Relaxed surfaces of Cu2NiO3 (Pmmn)

Miller indices refer to the conventional cell with roughly a = 4.0 Å, b = 9.3 Å, c = 3.1 Å. A slab's termination, or an adsorbate's site, needn't be the most stable one. Unless it was free, the lattice is the bulk crystal's, which may come from another functional.

A (021) slab with H added as an adsorbate (32 Cu, 1 H, 16 Ni and 48 O atoms), relaxed in r2SCAN with the first 48 atoms held:
97
Lattice="7.9747 0 0 -0.0115 11.2572 0 0 0 23.7629" pbc="T T F"
O 1.011 1.393 5.987
O 4.999 1.393 5.987
Cu 3.017 1.451 6.035
Cu 7.004 1.451 6.035
Ni 1.003 10.745 6.527
Ni 4.99 10.745 6.527
O 2.996 10.624 6.568
O 6.983 10.624 6.568
Cu 1.004 6.756 6.719
Cu 4.991 6.756 6.719
Cu 3.001 8.69 6.696
Cu 6.988 8.69 6.696
O 2.994 6.794 6.765
O 6.982 6.794 6.765
O 1.003 4.892 6.909
O 4.99 4.892 6.909
O 1.004 8.72 6.903
O 4.992 8.72 6.903
Ni 3.003 4.801 7.157
Ni 6.99 4.801 7.157
O 2.993 2.803 7.449
O 6.981 2.803 7.449
Cu 1 2.622 7.508
Cu 4.988 2.622 7.508
Cu 2.992 11.192 8.446
Cu 6.98 11.192 8.446
O 0.995 11 8.551
O 4.983 11 8.551
Ni 0.993 8.989 9.002
Ni 4.98 8.989 9.002
O 2.993 5.025 9.191
O 6.98 5.025 9.191
O 2.994 8.882 9.248
O 6.981 8.882 9.248
Cu 0.998 5.031 9.322
Cu 4.986 5.031 9.322
Cu 2.999 6.965 9.319
Cu 6.986 6.965 9.319
O 1.006 3.113 9.373
O 4.993 3.113 9.373
Ni 3.005 2.957 9.627
Ni 6.992 2.957 9.627
O 1.004 6.971 9.598
O 4.991 6.971 9.598
O 2.998 0.928 10.103
O 6.986 0.928 10.103
Cu 1.003 0.764 10.206
Cu 4.991 0.764 10.206
Cu 3.001 9.479 11.05
Cu 6.989 9.478 11.053
O 1.006 9.307 11.159
O 4.994 9.308 11.159
Ni 0.994 7.282 11.643
Ni 4.988 7.283 11.643
O 3 3.275 11.69
O 6.987 3.278 11.682
Cu 1.005 3.269 11.939
Cu 4.993 3.268 11.937
Cu 3.004 5.213 11.865
Cu 6.992 5.21 11.922
O 2.998 7.117 11.901
O 6.985 7.114 11.903
O 1.009 1.36 12.015
O 4.997 1.359 12.015
O 1.038 5.203 12.116
O 4.968 5.203 12.114
Ni 3.01 1.239 12.253
Ni 6.998 1.243 12.258
O 2.998 10.49 12.715
O 6.985 10.494 12.715
Cu 1 10.291 12.824
Cu 4.99 10.29 12.824
Cu 3.002 7.728 13.718
Cu 6.991 7.689 13.749
O 1.007 7.444 13.788
O 4.999 7.449 13.787
Ni 0.922 5.461 14.121
Ni 5.063 5.461 14.12
O 2.999 1.527 14.347
O 6.986 1.531 14.362
O 6.986 5.33 14.429
Cu 1 1.551 14.555
Cu 4.993 1.55 14.554
Cu 3.005 3.446 14.627
O 1.029 3.467 14.575
O 4.982 3.467 14.576
Cu 6.99 3.469 14.582
O 3 5.403 14.714
Ni 2.992 10.74 14.742
Ni 6.98 10.743 14.744
O 1.002 10.887 14.681
O 4.982 10.886 14.682
Cu 0.992 8.778 15.314
O 2.995 8.836 15.305
Cu 4.989 8.779 15.314
O 6.982 8.852 15.307
H 2.999 5.704 15.633

A (021) slab (32 Cu, 16 Ni and 48 O atoms), relaxed in r2SCAN with the first 48 atoms held:
96
Lattice="7.9747 0 0 -0.0115 11.2572 0 0 0 23.7629" pbc="T T F"
O 1.011 1.393 5.987
O 4.999 1.393 5.987
Cu 3.017 1.451 6.035
Cu 7.004 1.451 6.035
Ni 1.003 10.745 6.527
Ni 4.99 10.745 6.527
O 2.996 10.624 6.568
O 6.983 10.624 6.568
Cu 1.004 6.756 6.719
Cu 4.991 6.756 6.719
Cu 3.001 8.69 6.696
Cu 6.988 8.69 6.696
O 2.994 6.794 6.765
O 6.982 6.794 6.765
O 1.003 4.892 6.909
O 4.99 4.892 6.909
O 1.004 8.72 6.903
O 4.992 8.72 6.903
Ni 3.003 4.801 7.157
Ni 6.99 4.801 7.157
O 2.993 2.803 7.449
O 6.981 2.803 7.449
Cu 1 2.622 7.508
Cu 4.988 2.622 7.508
Cu 2.992 11.192 8.446
Cu 6.98 11.192 8.446
O 0.995 11 8.551
O 4.983 11 8.551
Ni 0.993 8.989 9.002
Ni 4.98 8.989 9.002
O 2.993 5.025 9.191
O 6.98 5.025 9.191
O 2.994 8.882 9.248
O 6.981 8.882 9.248
Cu 0.998 5.031 9.322
Cu 4.986 5.031 9.322
Cu 2.999 6.965 9.319
Cu 6.986 6.965 9.319
O 1.006 3.113 9.373
O 4.993 3.113 9.373
Ni 3.005 2.957 9.627
Ni 6.992 2.957 9.627
O 1.004 6.971 9.598
O 4.991 6.971 9.598
O 2.998 0.928 10.103
O 6.986 0.928 10.103
Cu 1.003 0.764 10.206
Cu 4.991 0.764 10.206
Cu 3.002 9.47 11.057
Cu 6.989 9.47 11.057
O 1.007 9.308 11.161
O 4.994 9.307 11.16
Ni 0.999 7.279 11.637
Ni 4.987 7.278 11.637
O 3 3.265 11.664
O 6.988 3.265 11.664
Cu 1.005 3.271 11.944
Cu 4.993 3.272 11.943
Cu 3.006 5.205 11.948
Cu 6.994 5.206 11.948
O 2.998 7.123 11.895
O 6.986 7.124 11.895
O 1.01 1.355 12.014
O 4.998 1.355 12.013
O 1.011 5.211 12.078
O 5 5.211 12.076
Ni 3.011 1.248 12.259
Ni 6.998 1.248 12.26
O 2.998 10.494 12.711
O 6.985 10.494 12.71
Cu 1.001 10.306 12.817
Cu 4.988 10.305 12.817
O 1.012 7.439 13.82
O 4.997 7.441 13.815
Cu 3.004 7.622 13.759
Cu 6.992 7.619 13.76
Ni 1.003 5.442 14.112
Ni 4.988 5.441 14.109
O 3 1.524 14.356
O 6.988 1.524 14.356
O 3.001 5.352 14.358
O 6.99 5.353 14.357
O 1.009 3.451 14.51
Cu 3 3.488 14.55
O 4.998 3.451 14.503
Cu 6.988 3.488 14.549
Cu 1.004 1.554 14.567
Cu 4.991 1.554 14.564
Ni 2.991 10.756 14.736
Ni 6.978 10.756 14.736
O 0.997 10.876 14.693
O 4.985 10.877 14.692
Cu 0.985 8.79 15.232
Cu 4.973 8.788 15.233
O 2.993 8.852 15.278
O 6.978 8.851 15.278
